Relaxed structures: In0.875Ga0.125As/In0.3125Al0.6875As0.8125Sb0.1875 on InAs(001)

Each layer is strained to the substrate's lattice, and an alloy is one quasirandom cell.

A superlattice of the two layers (Al15As44Ga3In30Sb4), relaxed in r2SCAN:
96
Lattice="8.6069 0 0 0 8.6069 0 0 0 34.922" pbc="T T T"
In 0.026 4.343 0.687
In 0.03 8.57 0.73
Ga 4.297 4.421 0.775
In 4.298 8.485 0.785
As 6.386 4.338 2.132
As 2.238 4.347 2.182
As 6.481 8.591 2.234
As 2.148 8.584 2.286
In 2.177 2.183 3.735
In 6.441 2.182 3.685
In 6.466 6.438 3.729
In 2.151 6.438 3.775
As 8.587 2.164 5.232
As 4.322 6.458 5.246
As 4.333 2.156 5.264
As 8.598 6.448 5.26
In 4.333 4.322 6.766
In 8.579 4.309 6.767
In 4.331 8.593 6.774
In 8.578 8.603 6.778
As 2.152 4.3 8.225
As 2.16 0.005 8.261
As 6.456 4.397 8.324
As 6.442 8.508 8.36
In 2.163 6.435 9.749
In 2.169 2.174 9.755
In 6.44 2.169 9.755
Ga 6.437 6.427 9.755
As 8.503 6.442 11.143
As 8.605 2.162 11.229
As 4.398 6.354 11.206
As 4.307 2.253 11.287
Ga 4.326 4.314 12.666
In 8.579 4.322 12.719
In 4.328 8.592 12.653
In 8.577 8.585 12.676
As 2.276 4.31 14.082
As 6.322 4.298 14.144
As 2.159 8.606 14.129
As 6.441 0.009 14.196
In 2.2 2.157 15.646
In 2.213 6.454 15.615
In 6.4 2.159 15.704
In 6.379 6.452 15.671
As 0.014 6.433 17.037
As 0.01 2.175 17.137
As 4.27 6.556 17.249
As 4.284 2.049 17.289
In 0.019 4.356 18.618
In 0.016 8.557 18.575
In 4.273 4.321 18.675
Al 4.276 8.583 18.67
As 6.376 8.482 20.011
As 6.469 4.427 20.115
As 2.215 8.576 20.097
As 2.124 4.334 20.203
Al 2.063 2.133 21.38
In 6.523 2.127 21.412
Al 2.155 6.475 21.508
Al 6.443 6.477 21.491
As 8.602 6.471 22.813
As 0.109 2.14 22.862
Sb 4.193 2.152 22.91
As 4.302 6.46 22.871
Al 0.029 4.311 24.144
Al 0.027 8.601 24.146
Al 4.279 4.405 24.288
Al 4.278 8.51 24.287
As 6.504 0.08 25.45
As 6.499 4.225 25.472
As 2.107 4.328 25.575
As 2.097 8.583 25.554
Al 2.061 2.137 26.88
Al 6.552 2.138 26.857
Al 2.043 6.468 26.881
In 6.543 6.467 26.907
As 0 2.143 28.269
Sb 4.312 2.055 28.343
As 0.112 6.464 28.345
Sb 4.193 6.542 28.409
In 0.041 4.307 29.821
In 0.039 8.602 29.858
Al 4.278 0.004 30.027
In 4.272 4.285 29.997
As 6.397 8.492 31.319
As 2.219 0 31.438
As 6.511 4.411 31.362
As 2.098 4.296 31.483
Al 2.074 2.148 32.735
In 6.537 2.144 32.714
Al 2.16 6.447 32.775
Al 6.454 6.449 32.757
As 0.003 6.478 34.041
As 4.307 6.36 34.122
As 0.103 2.131 34.167
Sb 4.225 2.24 34.245
